Relaxed structures from a DFT study of N on P's site next to a vacancy of P in GaP (F-43m)

They can include metastable forms and reference structures, such as a clean host or a free molecule. Learned potentials proposed many of the starting structures, and made any amorphous part.

A periodic cell (Ga128NP126, charge +3), relaxed in DD-r2SCAN (10.7% exact exchange):
255
Lattice="-10.888 10.888 10.888 10.888 -10.888 10.888 10.888 10.888 -10.888" pbc="T T T"
Ga 8.179 10.88 -8.179
P 9.53 9.523 -6.809
P 6.822 12.258 -6.822
Ga 8.179 8.151 -5.454
Ga 5.492 10.866 -5.492
Ga 13.607 8.158 -5.445
P 6.799 4.084 -4.076
P 4.082 6.801 -4.082
P 9.531 6.775 -4.107
P 14.965 6.802 -4.083
P 6.816 9.522 -4.087
P 12.248 9.52 -4.088
P 4.12 12.29 -4.12
Ga 3.032 10.602 -3.032
Ga 5.44 2.719 -2.718
Ga 10.883 2.715 -2.715
Ga 2.723 5.434 -2.723
Ga 8.172 5.436 -2.725
Ga 13.605 5.441 -2.722
Ga 5.48 8.131 -2.738
Ga 10.891 8.146 -2.738
Ga 8.193 10.877 -2.733
Ga 5.504 13.602 -2.713
Ga 2.711 16.379 -2.711
P 6.798 1.361 -1.357
P 12.251 1.359 -1.358
P 4.077 4.085 -1.357
P 9.525 4.081 -1.357
P 14.97 4.087 -1.362
P 6.813 6.798 -1.352
P 12.248 6.802 -1.363
P 9.535 9.515 -1.369
P 6.841 12.249 -1.36
P 4.106 14.989 -1.392
P 1.356 17.711 -1.356
P 1.35 6.794 -1.35
P 4.102 9.517 -1.328
Ga 0.003 0.002 -0.004
Ga 5.44 0.002 0.004
Ga 2.716 2.721 0.001
Ga 8.153 2.729 -0.002
Ga 13.611 2.724 -0.004
Ga 19.048 2.718 -0.003
Ga -0.016 5.429 0.016
Ga 10.886 5.446 -0.004
Ga 5.42 5.459 0
Ga 2.658 8.18 -0.007
Ga 8.175 8.167 -0.002
Ga 13.603 8.165 0.001
Ga 5.499 10.902 -0.005
Ga 0.012 16.353 -0.012
Ga 3.008 13.889 0.291
Ga -0.494 10.811 0.494
P 1.358 -1.359 1.364
P -1.357 1.363 1.357
P 4.076 1.36 1.361
P 9.519 1.36 1.354
P 14.976 1.361 1.353
P 1.359 4.083 1.366
P 6.788 4.095 1.358
P 12.255 4.092 1.356
P -1.365 6.814 1.365
P 4.05 6.842 1.36
P 9.526 6.805 1.361
P 6.811 9.525 1.367
P 12.246 9.527 1.362
P 1.308 9.61 1.376
N -1.43 12.222 1.43
P 4.107 12.211 1.394
P 1.252 14.888 1.369
P -1.363 17.676 1.363
P 4.057 17.668 1.366
Ga -0.205 13.398 2.609
Ga 5.433 -2.731 2.732
Ga 2.719 0.003 2.726
Ga 8.157 -0.002 2.711
Ga 13.621 -0.011 2.695
Ga 0.002 2.718 2.728
Ga 5.429 2.73 2.714
Ga 10.878 2.734 2.695
Ga 16.334 2.721 2.71
Ga -2.727 5.441 2.727
Ga 2.714 5.448 2.722
Ga 8.152 5.453 2.712
Ga 13.618 5.457 2.711
Ga 5.437 8.172 2.725
Ga 10.881 8.172 2.718
Ga 8.177 10.886 2.731
Ga -2.661 11.03 2.661
Ga -2.729 16.318 2.728
Ga 2.697 16.309 2.748
Ga -0.003 19.051 2.714
Ga -0.023 8.158 2.756
Ga 2.698 10.899 2.785
Ga 5.485 13.623 2.762
P 12.248 1.361 4.047
P -1.373 9.582 4.049
P -1.376 14.904 4.03
P 6.803 -4.083 4.091
P 4.075 -1.366 4.085
P 9.521 -1.363 4.077
P 14.975 -1.366 4.072
P 1.368 1.363 4.091
P 6.786 1.352 4.07
P -1.358 4.087 4.082
P 4.079 4.088 4.084
P 9.52 4.084 4.073
P 14.977 4.09 4.075
P -4.083 6.81 4.083
P 1.363 6.813 4.087
P 6.797 6.805 4.085
P 12.257 6.815 4.075
P 4.08 9.528 4.091
P 9.525 9.517 4.096
P 1.287 12.247 4.056
P 6.818 12.24 4.102
P -4.07 12.27 4.07
P 4.075 14.96 4.088
P -4.082 17.686 4.082
P 1.343 17.679 4.079
Ga 13.626 -2.757 5.408
Ga 0.006 -0.004 5.439
Ga 5.43 0.001 5.448
Ga 10.893 0.014 5.389
Ga -2.71 2.721 5.442
Ga 8.125 2.735 5.403
Ga 13.601 2.714 5.384
Ga -5.443 5.448 5.443
Ga -0.004 5.447 5.448
Ga 5.435 5.447 5.445
Ga 10.867 5.478 5.407
Ga -2.734 8.192 5.427
Ga -5.434 10.882 5.434
Ga 2.684 13.612 5.43
Ga -5.44 16.323 5.44
Ga -0.004 16.281 5.412
Ga 5.443 -5.441 5.453
Ga 10.888 -5.429 5.467
Ga 8.163 -2.716 5.451
Ga 2.729 2.725 5.456
Ga 2.72 8.167 5.458
Ga 8.156 8.157 5.455
Ga -0.01 10.875 5.468
Ga 5.44 10.889 5.458
Ga -2.731 13.613 5.46
P 6.804 -6.8 6.809
P 12.245 -6.803 6.811
P 9.528 -4.046 6.838
P 6.797 -1.36 6.808
P 12.216 -1.371 6.786
P 9.494 1.323 6.781
P -1.353 1.361 6.8
P 4.098 1.363 6.828
P -4.075 4.09 6.799
P 1.362 4.087 6.806
P 6.8 4.071 6.813
P 12.28 4.101 6.782
P -6.804 6.807 6.804
P -1.362 6.828 6.788
P 4.083 6.802 6.811
P 9.522 6.78 6.831
P -4.084 9.533 6.806
P 1.36 9.525 6.814
P 6.803 9.522 6.813
P -6.796 12.249 6.796
P -1.369 12.248 6.812
P 4.06 12.251 6.79
P 1.351 14.964 6.807
Ga 10.597 3.001 7.88
Ga 10.887 -8.167 8.172
Ga 8.166 -5.44 8.174
Ga 5.43 -2.721 8.168
Ga 10.895 -2.708 8.23
Ga 2.716 -0.002 8.165
Ga 8.103 0.011 8.19
Ga 0.004 2.724 8.165
Ga 5.458 2.724 8.204
Ga 2.722 5.441 8.171
Ga 8.14 5.421 8.191
Ga -2.711 5.457 8.158
Ga -5.446 8.175 8.168
Ga -0.001 8.164 8.173
Ga 5.445 8.158 8.169
Ga 10.877 8.18 8.162
Ga -8.162 10.89 8.162
Ga -2.726 10.89 8.176
Ga 2.723 10.886 8.171
Ga 8.162 10.891 8.168
Ga 5.432 13.613 8.159
P 9.522 -6.806 9.529
P 6.801 -4.075 9.525
P 4.074 -1.363 9.528
P 1.358 1.359 9.525
P -1.356 4.092 9.521
P 4.081 4.076 9.537
P -4.075 6.815 9.519
P 1.363 6.802 9.528
P 6.808 6.791 9.544
P -6.806 9.528 9.529
P -1.362 9.527 9.53
P 4.088 9.52 9.528
P 9.523 9.529 9.53
P -9.524 12.249 9.524
P 6.797 12.251 9.52
P 9.512 -1.278 9.58
P 6.832 1.359 9.601
P 9.519 4 9.636
Ga 5.44 -5.441 10.892
Ga 8.132 -2.73 10.911
Ga 0.002 -0.002 10.885
Ga 5.42 -0.013 10.898
Ga -2.695 2.734 10.898
Ga 2.715 2.715 10.893
Ga 0.004 5.446 10.89
Ga 5.476 5.393 10.892
Ga -5.407 5.478 10.909
Ga 2.738 8.146 10.885
Ga -8.162 8.18 10.899
Ga -2.718 8.172 10.895
Ga 8.173 8.163 10.891
Ga 0.003 10.886 10.886
Ga 5.449 10.884 10.882
Ga 8.279 2.51 11.093
P 6.806 -6.801 12.246
P -1.362 6.805 12.25
P 4.107 6.775 12.245
P 1.369 9.515 12.241
P 6.808 9.523 12.246
P 4.1 -4.06 12.25
P 6.839 -1.306 12.261
P -1.354 1.36 12.257
P 4.076 1.36 12.257
P 6.858 4.016 12.264
P -4.073 4.084 12.256
P 1.357 4.081 12.251
P -4.097 9.517 12.251
Ga 5.461 -2.696 13.622
Ga 2.712 0.002 13.614
Ga 0.002 2.729 13.623
Ga 5.428 2.725 13.619
Ga 2.725 5.436 13.604
Ga -2.712 5.453 13.624
Ga 0.001 8.167 13.601
Ga 5.454 8.151 13.597
P 4.082 -1.355 14.972
P 1.357 1.361 14.978
P -1.359 4.095 14.988
P 4.076 4.084 14.977
P 1.352 6.798 14.963
Ga 2.72 -2.713 16.334
Ga -0.004 0.002 16.336
Ga -2.714 2.73 16.347
Ga 2.718 2.719 16.336
P 1.359 -1.36 17.694
P -1.361 1.36 17.7

A periodic cell (Ga128NP126, charge +1), relaxed in DD-r2SCAN (10.7% exact exchange):
255
Lattice="-10.888 10.888 10.888 10.888 -10.888 10.888 10.888 10.888 -10.888" pbc="T T T"
Ga 8.173 10.883 -8.166
P 9.531 9.518 -6.802
P 6.811 12.247 -6.806
Ga 13.609 8.146 -5.454
Ga 5.44 5.473 -5.415
Ga 8.164 8.166 -5.435
Ga 5.448 10.887 -5.446
Ga 10.888 10.884 -5.441
P 6.799 4.096 -4.071
P 14.97 6.739 -4.14
P 9.528 6.803 -4.081
P 6.802 9.538 -4.069
P 12.253 9.516 -4.089
P 9.525 12.249 -4.074
P 4.086 12.251 -4.085
P 4.09 6.856 -4.035
Ga 13.607 5.395 -2.771
Ga 5.44 2.728 -2.715
Ga 10.886 2.733 -2.719
Ga 2.723 5.477 -2.698
Ga 8.158 5.46 -2.713
Ga 10.889 8.163 -2.721
Ga 2.75 10.881 -2.712
Ga 8.158 10.891 -2.702
Ga 5.472 13.597 -2.74
Ga 5.437 8.247 -2.645
P 12.244 1.363 -1.361
P 4.08 4.095 -1.353
P 9.522 4.092 -1.359
P 14.961 4.073 -1.37
P 12.253 6.776 -1.392
P 9.529 9.532 -1.357
P 4.119 14.984 -1.381
P 6.796 6.829 -1.346
P 1.376 6.861 -1.321
P 6.804 12.274 -1.332
P 1.359 17.662 -1.332
P 4.12 9.68 -1.224
Ga 2.595 13.759 -0.162
Ga -0.001 0 0.001
Ga 10.888 0.004 0.005
Ga 16.337 0.002 0.001
Ga 2.719 2.725 -0.001
Ga 8.165 2.727 0.002
Ga 13.603 2.721 0.003
Ga 19.045 2.726 -0.014
Ga 16.326 5.437 -0.008
Ga 0.006 5.459 -0.001
Ga 5.44 5.459 0.006
Ga 10.879 5.456 -0.001
Ga 13.61 8.148 -0.02
Ga 2.756 8.242 0.042
Ga 8.14 8.206 0.007
Ga -0.004 16.284 0.03
Ga 2.723 19.047 0.008
Ga 5.392 11.187 0.245
P 6.789 14.922 1.342
P 12.243 -1.365 1.365
P 4.085 1.361 1.356
P 9.522 1.362 1.365
P 14.97 1.36 1.363
P 20.409 1.363 1.353
P 1.359 4.089 1.36
P 6.8 4.093 1.362
P 12.241 4.088 1.361
P 4.074 6.825 1.373
P 9.512 6.829 1.359
P 14.97 6.799 1.356
P 1.346 9.613 1.418
P 6.775 9.597 1.371
P -1.332 12.247 1.432
P -1.349 17.671 1.375
P 4.082 17.677 1.362
P 1.36 20.411 1.363
P 1.367 14.87 1.451
Ga 5.373 13.333 2.423
Ga 2.724 -0.002 2.721
Ga 8.164 -0.004 2.726
Ga 13.611 -0.006 2.724
Ga -0.002 2.721 2.718
Ga 5.443 2.725 2.719
Ga 10.879 2.729 2.723
Ga 16.336 2.72 2.721
Ga -2.723 5.447 2.724
Ga 2.717 5.448 2.724
Ga 13.611 5.441 2.721
Ga 8.147 5.472 2.719
Ga -0.027 8.171 2.74
Ga 5.412 8.223 2.701
Ga 10.896 8.165 2.719
Ga 8.19 10.876 2.742
Ga -2.689 16.288 2.732
Ga 2.753 16.29 2.726
Ga 0.013 19.04 2.73
Ga 0.131 13.406 2.914
Ga 2.296 10.862 3.155
P 4.044 14.744 3.935
P 6.773 12.234 4.028
P 12.249 -4.081 4.09
P 4.081 -1.369 4.081
P 9.515 -1.377 4.089
P 14.979 -1.368 4.084
P 1.361 1.361 4.083
P 6.802 1.36 4.083
P 12.244 1.36 4.082
P -1.359 4.086 4.08
P 4.083 4.089 4.08
P 9.512 4.098 4.079
P 14.979 4.087 4.083
P -4.065 6.828 4.084
P 1.358 6.817 4.083
P 6.774 6.849 4.078
P 12.252 6.801 4.083
P 9.548 9.52 4.093
P -1.325 9.588 4.092
P 4.03 9.606 4.098
N 1.304 12.225 4.129
P -4.089 12.253 4.091
P -1.304 14.906 4.095
P -4.059 17.672 4.089
P 1.372 17.658 4.076
Ga 2.554 13.43 5.269
Ga 10.885 -5.446 5.445
Ga 8.143 -2.753 5.439
Ga 5.441 -0.004 5.442
Ga 10.886 -0.008 5.445
Ga -2.715 2.72 5.442
Ga 2.729 2.722 5.442
Ga 8.16 2.728 5.44
Ga 13.613 2.721 5.437
Ga 0.001 5.445 5.443
Ga 10.881 5.448 5.44
Ga -5.431 5.453 5.439
Ga 5.442 5.456 5.437
Ga 8.168 8.173 5.444
Ga 13.607 8.167 5.445
Ga 0.09 11.044 5.353
Ga 8.142 13.599 5.406
Ga 5.393 16.199 5.361
Ga 13.613 -2.718 5.452
Ga -2.7 8.198 5.451
Ga 2.705 8.17 5.466
Ga 5.45 10.914 5.459
Ga -2.735 13.622 5.454
Ga -0.002 16.321 5.452
P 1.359 14.899 6.734
P 12.252 -6.785 6.821
P 9.524 -4.086 6.808
P 6.798 -1.375 6.799
P 12.257 -1.355 6.818
P 4.09 1.36 6.809
P 9.52 1.355 6.803
P -4.072 4.091 6.799
P 1.369 4.087 6.799
P 6.802 4.089 6.804
P 12.247 4.08 6.801
P -6.798 6.808 6.804
P -1.355 6.817 6.799
P 4.085 6.816 6.805
P 9.524 6.803 6.809
P -4.083 9.534 6.806
P 6.803 9.533 6.802
P 12.251 9.517 6.821
P 1.353 9.589 6.763
P 4.015 12.245 6.75
P -6.809 12.253 6.814
P -1.338 12.27 6.78
P 9.515 12.251 6.79
P 6.789 14.946 6.781
Ga 8.153 -5.455 8.15
Ga 5.434 -2.762 8.131
Ga -0.005 8.2 8.141
Ga -2.703 10.886 8.149
Ga 5.402 13.604 8.129
Ga 10.88 -8.161 8.159
Ga 10.89 -2.719 8.169
Ga 2.725 -0.008 8.16
Ga 8.154 -0.005 8.165
Ga 0.013 2.721 8.158
Ga 5.452 2.724 8.174
Ga 10.873 2.729 8.153
Ga 8.162 5.444 8.169
Ga -2.711 5.45 8.163
Ga 2.721 5.451 8.165
Ga 13.598 5.456 8.15
Ga -5.441 8.168 8.171
Ga 5.447 8.174 8.17
Ga 10.885 8.152 8.181
Ga -8.167 10.887 8.174
Ga 2.724 10.888 8.17
Ga 8.166 10.892 8.165
P 12.242 -9.524 9.525
P 9.526 -6.795 9.522
P 6.799 -4.094 9.515
P 4.086 -1.384 9.505
P 9.522 -1.36 9.529
P 12.239 1.334 9.528
P 1.368 1.358 9.523
P 6.82 1.361 9.546
P -1.332 4.099 9.512
P 4.086 4.088 9.527
P 9.523 4.07 9.537
P -4.077 6.805 9.524
P 1.365 6.834 9.507
P 6.806 6.805 9.53
P -6.805 9.523 9.533
P -1.36 9.533 9.527
P 4.084 9.532 9.53
P 9.526 9.524 9.53
P -4.07 12.251 9.516
P 6.784 12.253 9.505
Ga 8.152 -2.724 10.881
Ga 0.006 0.004 10.89
Ga 5.436 -0.009 10.879
Ga 10.841 0.013 10.908
Ga -2.688 2.746 10.865
Ga 2.723 2.724 10.886
Ga 8.182 2.721 10.928
Ga -5.419 5.449 10.903
Ga 5.445 5.445 10.893
Ga 0.012 5.463 10.878
Ga -2.718 8.165 10.89
Ga 2.725 8.172 10.891
Ga 8.174 8.155 10.892
Ga -5.435 10.886 10.885
P 6.804 -6.802 12.246
P 9.524 -4.073 12.246
P 1.368 -1.37 12.238
P 6.796 -1.365 12.246
P -1.358 1.362 12.248
P 4.082 1.361 12.248
P 1.365 4.092 12.245
P -1.373 6.79 12.249
P 6.812 9.521 12.25
P 6.804 4.08 12.261
P 4.085 6.806 12.252
P -4.083 9.52 12.252
Ga 5.437 -2.725 13.609
Ga 2.72 -0.002 13.608
Ga 8.145 -0.009 13.615
Ga 0.006 2.721 13.604
Ga 5.434 2.725 13.623
Ga -2.742 5.41 13.604
Ga 2.723 5.447 13.616
Ga -5.446 8.155 13.611
Ga -0.009 8.156 13.613
Ga 5.459 8.153 13.613
P 4.081 -1.361 14.973
P 1.366 1.365 14.976
P -1.361 4.076 14.966
P 4.084 4.1 14.991
P -4.117 6.754 14.962
Ga 0.009 -0.001 16.342
Ga 5.435 0.005 16.337
Ga 2.721 2.734 16.344

A periodic cell (Ga128NP126, charge -1), relaxed in DD-r2SCAN (10.7% exact exchange):
255
Lattice="-10.888 10.888 10.888 10.888 -10.888 10.888 10.888 10.888 -10.888" pbc="T T T"
P 9.53 11.971 -9.3
Ga 11.199 8.676 -8.04
Ga 8.103 10.507 -7.766
P 12.305 6.867 -6.854
Ga 11.014 10.514 -5.908
Ga 8.079 8.542 -5.796
Ga 10.878 5.559 -5.495
Ga 8.181 13.531 -5.446
Ga 5.444 16.316 -5.434
P 9.457 7.01 -4.289
P 9.608 12.041 -4.304
P 6.807 4.114 -4.107
P 12.235 4.143 -4.122
P 6.748 9.55 -4.101
P 6.817 14.938 -4.096
Ga 10.889 2.764 -2.754
Ga 8.18 5.567 -2.847
Ga 10.874 8.18 -2.81
Ga 8.185 10.887 -2.808
Ga 5.457 2.743 -2.736
Ga 16.353 2.702 -2.693
Ga 13.62 5.445 -2.729
Ga 5.424 8.174 -2.739
Ga 5.434 13.619 -2.718
Ga 2.712 16.394 -2.654
P 12.238 1.382 -1.382
P 4.087 4.088 -1.366
P 14.976 4.075 -1.358
P 9.516 4.158 -1.436
P 6.805 6.824 -1.39
P 12.238 6.824 -1.406
P 4.064 9.53 -1.362
P 9.528 9.53 -1.405
P 6.819 12.24 -1.4
P 1.361 1.288 -1.263
P 17.707 1.328 -1.317
P 1.349 6.792 -1.347
P 1.342 12.266 -1.337
P 4.077 14.988 -1.347
P 1.369 17.789 -1.261
Ga 16.328 -0.018 0.037
Ga 2.738 2.716 -0.003
Ga 13.603 2.722 -0.002
Ga 8.179 2.769 -0.047
Ga 0.002 5.414 0.022
Ga 16.357 5.406 0.014
Ga 5.454 5.453 -0.018
Ga 10.888 5.465 -0.033
Ga 2.713 8.164 0.006
Ga 8.171 8.18 -0.029
Ga 13.612 8.162 -0.026
Ga -0.013 10.896 0.017
Ga 5.451 10.891 -0.023
Ga 10.884 10.877 -0.03
Ga 2.712 13.63 0.014
Ga 8.155 13.609 -0.029
Ga 19.111 2.549 0.137
Ga -0.008 16.457 0.111
Ga 0.188 -0.178 0.254
P 4.098 1.331 1.327
P 9.526 1.389 1.335
P 6.804 4.084 1.348
P 12.24 4.098 1.345
P 9.526 6.814 1.344
P 14.977 6.793 1.348
P 6.804 9.526 1.348
P 9.518 12.242 1.341
P 17.666 -1.388 1.403
N 1.464 -1.298 1.372
P 14.949 1.357 1.367
P 1.352 4.043 1.373
P 17.718 4.024 1.384
P -1.359 6.788 1.378
P 4.081 6.799 1.357
P 1.356 9.529 1.373
P -1.364 12.266 1.377
P 4.091 12.253 1.353
P 1.366 15.004 1.379
P -1.238 17.934 1.536
Ga 2.648 -0.117 2.516
Ga 5.463 -2.724 2.727
Ga 8.178 0.007 2.706
Ga 13.586 0.001 2.731
Ga -0.012 2.645 2.733
Ga 5.444 2.702 2.711
Ga 10.882 2.738 2.714
Ga 16.321 2.696 2.738
Ga -2.718 5.414 2.738
Ga 2.718 5.424 2.717
Ga 13.607 5.447 2.719
Ga 8.166 5.452 2.713
Ga -0.003 8.16 2.734
Ga 5.444 8.166 2.717
Ga 10.891 8.169 2.713
Ga -2.727 10.896 2.728
Ga 2.732 10.894 2.724
Ga 8.169 10.881 2.714
Ga 0.005 13.638 2.731
Ga 5.458 13.606 2.719
Ga 2.752 16.348 2.734
Ga -2.671 16.449 2.734
P 4.056 -1.366 4.022
P 1.443 1.312 3.989
P 17.652 -4.047 4.066
P 9.529 -1.363 4.084
P 14.941 -1.361 4.085
P 17.649 1.328 4.108
P 6.819 1.362 4.077
P 12.232 1.382 4.093
P -1.36 4.042 4.084
P 4.104 4.081 4.072
P 9.527 4.098 4.085
P 14.958 4.082 4.089
P 1.366 6.795 4.085
P 6.812 6.815 4.083
P 12.249 6.812 4.084
P -1.37 9.527 4.091
P 4.095 9.53 4.092
P 9.533 9.527 4.083
P 6.816 12.24 4.087
P -4.086 12.264 4.084
P 1.37 12.262 4.082
P -1.353 15.017 4.075
P 4.109 14.969 4.085
Ga 16.321 -5.421 5.431
Ga 13.587 -2.721 5.441
Ga 5.428 -0.009 5.399
Ga 2.748 2.683 5.398
Ga 8.169 2.732 5.448
Ga -0.002 5.416 5.429
Ga 5.456 5.447 5.443
Ga 2.729 8.161 5.445
Ga -5.446 10.895 5.448
Ga 0.005 10.896 5.436
Ga -2.715 13.643 5.424
Ga 2.724 13.634 5.447
Ga 2.796 -2.772 5.451
Ga 8.176 -2.736 5.457
Ga 10.879 0.014 5.455
Ga 16.258 0.036 5.482
Ga 13.576 2.76 5.47
Ga 10.88 5.466 5.457
Ga -2.738 8.16 5.451
Ga 8.17 8.176 5.456
Ga 5.46 10.889 5.466
Ga 8.185 13.583 5.461
P 1.396 -1.392 6.734
P 12.235 -6.844 6.845
P 4.142 -4.11 6.821
P 9.523 -4.116 6.837
P 14.946 -4.084 6.803
P 6.802 -1.359 6.791
P 12.229 -1.362 6.814
P 4.103 1.355 6.79
P 9.53 1.389 6.829
P 14.911 1.392 6.835
P 1.368 4.036 6.763
P 6.817 4.095 6.816
P -6.805 6.806 6.82
P -1.366 6.788 6.791
P 4.091 6.8 6.811
P 9.528 6.824 6.826
P -4.101 9.527 6.821
P 1.362 9.527 6.799
P 6.83 9.532 6.844
P 9.542 12.224 6.833
P -6.807 12.253 6.815
P -1.356 12.269 6.784
P 4.086 12.257 6.814
P 6.83 14.941 6.827
P 12.235 4.137 6.851
Ga -0.015 2.595 8.032
Ga 2.722 -0.016 8.118
Ga 2.716 5.414 8.142
Ga -0.007 8.157 8.146
Ga -2.71 10.898 8.144
Ga 10.893 -8.227 8.239
Ga 8.184 -5.503 8.221
Ga 13.599 -5.449 8.169
Ga 5.476 -2.734 8.178
Ga 10.879 -2.731 8.18
Ga 8.161 0.009 8.166
Ga 13.576 0.009 8.185
Ga 5.453 2.72 8.16
Ga 10.877 2.771 8.212
Ga -2.726 5.419 8.153
Ga 8.17 5.461 8.194
Ga -5.472 8.169 8.204
Ga 5.452 8.165 8.188
Ga 10.887 8.178 8.205
Ga -8.158 10.892 8.198
Ga 2.721 10.892 8.167
Ga 8.218 10.867 8.239
P -1.349 4.011 9.45
P 6.825 -4.105 9.549
P 4.092 -1.362 9.509
P 9.519 -1.36 9.535
P 1.361 1.337 9.488
P 6.816 1.378 9.538
P 4.087 4.077 9.519
P -4.077 6.799 9.521
P 1.348 6.783 9.497
P -1.358 9.528 9.51
P 4.074 9.525 9.537
P -4.059 12.268 9.501
P 9.523 -6.894 9.615
P 9.542 4.156 9.597
P 6.822 6.823 9.563
P -6.838 9.533 9.59
P 9.601 9.528 9.633
Ga -0.009 5.395 10.838
Ga 8.175 -2.731 10.906
Ga 5.446 0.004 10.882
Ga 2.715 2.707 10.861
Ga 8.17 2.757 10.907
Ga 5.442 5.448 10.89
Ga -5.475 5.489 10.893
Ga -2.712 8.161 10.878
Ga 2.691 8.156 10.869
Ga -5.408 10.9 10.86
Ga -0.005 10.9 10.871
Ga 8.194 8.172 10.957
Ga -8.315 8.374 11.094
P 1.367 -1.36 12.234
P 4.093 1.375 12.242
P -4.094 4.096 12.233
P 1.345 4.057 12.229
P -1.354 6.776 12.221
P 4.027 6.781 12.227
P -4.065 9.526 12.239
P 1.343 9.528 12.241
P 6.804 -1.361 12.251
P 6.839 4.144 12.27
P -6.842 6.873 12.256
Ga 5.441 -2.729 13.607
Ga 2.73 0.004 13.602
Ga -0.008 2.701 13.601
Ga 5.458 2.755 13.607
Ga -2.714 5.43 13.602
Ga 2.69 5.423 13.602
Ga -0.008 8.149 13.601
Ga 5.377 8.135 13.579
P 6.799 -4.096 14.972
P 4.085 -1.361 14.97
P 1.361 1.353 14.97
P -1.36 4.063 14.974
P 4.068 4.087 14.971
P -4.062 6.795 14.971
P 1.34 6.785 14.979
Ga 2.724 -2.718 16.342
Ga 0.012 -0.012 16.343
Ga 2.716 2.717 16.339
Ga -5.404 5.419 16.341
Ga -0.006 5.414 16.356
P 1.37 -1.362 17.715
